Relaxed structures from a DFT study of the aqueous equilibrium [Zn(H2O)6]²⁺ + H2NSO3⁻ ⇌ [Zn(H2NSO3)(H2O)5]⁺ + H2O; ligand, in any protonation state: sulfamate

They can include metastable forms and fragments. Learned potentials proposed many of the starting structures.

A dissolved species (12 H, 1 N, 8 O, 1 S and 1 Zn atoms, charge +1, singlet), relaxed in B3LYP-D4 in a continuum of water:
23
pbc="F F F"
Zn 0.536 -0.262 0.157
O -3.449 1.232 -1.661
S -2.466 1.131 -0.6
N -1.186 0.141 -1.166
O -2.941 0.411 0.58
O -1.795 2.393 -0.296
H -1.571 -0.773 -1.431
H -0.802 0.56 -2.022
O 2.181 -0.593 1.479
O 0.713 1.805 0.614
O 1.821 0.011 -1.536
O -0.757 -0.717 1.78
O 0.54 -2.337 -0.347
H 0.553 -2.531 -1.299
H 0.865 1.989 1.555
H -1.646 -0.349 1.571
H 2.952 -0.027 1.308
H 2.2 0.904 -1.586
H -0.487 -0.305 2.617
H 2.581 -0.592 -1.573
H -0.221 -2.828 0.005
H 2.523 -1.502 1.461
H -0.144 2.237 0.389

A dissolved species (10 H, 1 N, 7 O, 1 S and 1 Zn atoms, charge +1, singlet), relaxed in B3LYP-D4 in a continuum of water:
20
pbc="F F F"
Zn 0.429 0.106 0.552
O -1.403 -1.529 -3.181
S -1.373 -0.69 -2.001
N 0.058 -1.117 -1.12
O -1.169 0.728 -2.28
O -2.431 -0.96 -1.036
H -0.015 -2.103 -0.84
H 0.865 -1.046 -1.753
O -1.339 -0.59 1.491
O 2.265 0.764 -0.286
O -0.368 1.943 0.061
O 1.429 -0.392 2.257
H -2.003 -0.729 0.782
H -0.769 1.806 -0.828
H 2.199 0.15 2.497
H 3.044 0.218 -0.088
H -1.745 0.024 2.125
H 0.9 -0.496 3.066
H 2.52 1.673 -0.054
H -1.094 2.238 0.636

A dissolved species (12 H, 1 N, 8 O, 1 S and 1 Zn atoms, charge +1, singlet), relaxed in B3LYP-D4 in a continuum of water:
23
pbc="F F F"
Zn 0.485 -0.245 0.104
O -3.511 1.338 -1.6
S -2.515 1.188 -0.555
N -1.247 0.218 -1.178
O -2.981 0.419 0.597
O -1.835 2.432 -0.204
H -1.637 -0.684 -1.475
H -0.871 0.671 -2.02
O 2.146 -0.638 1.397
O 0.701 1.806 0.612
O 1.759 0.075 -1.588
O -0.781 -0.725 1.74
O 0.376 -2.287 -0.518
H 1.181 -2.636 -0.933
H 0.889 1.958 1.552
H -1.675 -0.358 1.546
H 2.979 -0.227 1.114
H 2.289 0.887 -1.527
H -0.502 -0.316 2.574
H 2.395 -0.636 -1.767
H 0.164 -2.909 0.197
H 2.349 -1.582 1.501
H -0.159 2.251 0.431

A dissolved species (12 H, 1 N, 8 O, 1 S and 1 Zn atoms, charge +1, singlet), relaxed in B3LYP-D4 in a continuum of water:
23
pbc="F F F"
Zn -0.289 -0.46 -0.123
O 0.696 2.955 -0.429
S 1.448 2.346 0.667
N 0.38 1.138 1.245
O 1.722 3.255 1.764
O 2.611 1.576 0.232
H -0.469 1.591 1.601
H 0.822 0.664 2.041
O -2.262 -0.262 0.672
O 1.694 -0.787 -0.805
O 0.073 -1.882 1.435
O -0.925 -1.969 -1.501
O -0.773 0.976 -1.612
H 2.229 0.004 -0.562
H -2.882 0.176 0.067
H -2.691 -1.098 0.919
H 1.765 -0.872 -1.769
H 0.785 -2.512 1.234
H -0.688 -2.427 1.694
H -0.577 -2.857 -1.315
H -1.89 -2.078 -1.543
H -0.496 0.718 -2.506
H -0.284 1.805 -1.404

A dissolved species with 12 outer waters (36 H, 1 N, 20 O, 1 S and 1 Zn atoms, charge +1, singlet), relaxed in B3LYP-D4 in a continuum of water:
59
pbc="F F F"
Zn 0.112 -0.478 -0.07
O -3.763 1.08 -2.104
S -2.904 0.816 -0.95
N -1.495 0.071 -1.51
O -3.484 -0.154 -0.024
O -2.428 2.039 -0.305
H -1.752 -0.81 -1.987
H -1.062 0.692 -2.225
O 1.599 -0.98 1.351
O 0.136 1.596 0.525
O 1.527 -0.117 -1.608
O -1.335 -0.95 1.464
O 0.072 -2.556 -0.71
H -0.482 -2.657 -1.524
H 0.44 1.798 1.451
H -2.225 -0.678 1.147
H 2.296 -0.291 1.461
H 1.653 0.849 -1.738
H -1.166 -0.472 2.325
H 2.434 -0.484 -1.443
H -0.409 -3.087 -0.03
H 2.07 -1.795 1.071
H -0.782 1.93 0.427
O -3.493 -3.791 -0.724
H -2.855 -3.836 0.026
H -3.775 -4.706 -0.873
O 1.162 2.017 2.96
H 2.068 1.753 2.692
H 1.205 2.958 3.258
O 3.445 1.021 1.73
H 4.288 0.797 2.154
H 3.683 1.539 0.944
O -2.886 3.176 -3.766
H -3.001 4.023 -3.308
H -3.3 2.511 -3.175
O -0.836 0.338 3.746
H -0.551 -0.257 4.456
H -0.06 0.921 3.562
O -0.416 1.876 -3.531
H 0.22 2.343 -2.951
H -1.191 2.471 -3.629
O 1.461 2.647 -1.613
H 1.047 2.478 -0.733
H 2.193 3.263 -1.466
O 4 -1.188 -1.175
H 4.441 -0.682 -0.475
H 3.666 -1.999 -0.727
O -1.522 -3.634 1.222
H -1.504 -2.706 1.561
H -1.295 -4.212 1.965
O -1.883 -2.626 -2.582
H -2.535 -3.117 -2.017
H -1.908 -3.038 -3.458
O 1.114 4.628 3.799
H 1.959 4.987 4.115
H 0.851 5.225 3.081
O 2.623 -3.212 0.039
H 2.793 -4.13 0.297
H 1.739 -3.198 -0.396
